Relaxed structures: Fm-3m TiC(100) on P63/mmc Ti(10-10)

3 cells of TiC(100) on 2 of Ti(10-10), with [011] along [1-210]; the film is strained by +1.1% and −4.2% in the plane and +0.9% along its normal. The learned potential PET-MAD placed the film on the substrate, for up to three pairs of terminations. DFT then relaxed up to 6 Å on each side of the interface, with the rest of the substrate held and the rest of the film rigid, and the same atoms of each slab alone.

The strained slab of Fm-3m TiC(100) alone (18 C and 18 Ti atoms), relaxed in r2SCAN+rVV10:
36
Lattice="2.93 0 0 0 9.275 0 0 0 24" pbc="T T F"
C 1.453 1.931 6.535
C 1.453 5.023 6.535
C 1.453 8.115 6.535
Ti 2.918 0.386 6.632
Ti 2.918 3.477 6.632
Ti 2.918 6.569 6.632
C 2.918 0.386 8.728
C 2.918 3.478 8.728
C 2.918 6.569 8.728
Ti 1.453 1.931 8.752
Ti 1.453 5.023 8.752
Ti 1.453 8.115 8.752
Ti 2.918 0.386 10.916
C 1.453 1.931 10.904
Ti 2.918 3.477 10.916
C 1.453 5.023 10.904
Ti 2.918 6.569 10.916
C 1.453 8.115 10.904
C 2.919 0.385 13.093
Ti 1.453 1.932 13.083
C 2.919 3.476 13.093
Ti 1.453 5.024 13.083
C 2.919 6.568 13.093
Ti 1.453 8.116 13.083
Ti 2.917 0.386 15.24
Ti 2.917 3.478 15.24
Ti 2.917 6.569 15.24
C 1.452 1.93 15.261
C 1.452 5.022 15.261
C 1.452 8.114 15.261
Ti 1.452 1.931 17.346
Ti 1.452 5.023 17.346
Ti 1.452 8.114 17.346
C 2.918 0.385 17.454
C 2.918 3.477 17.454
C 2.918 6.569 17.454
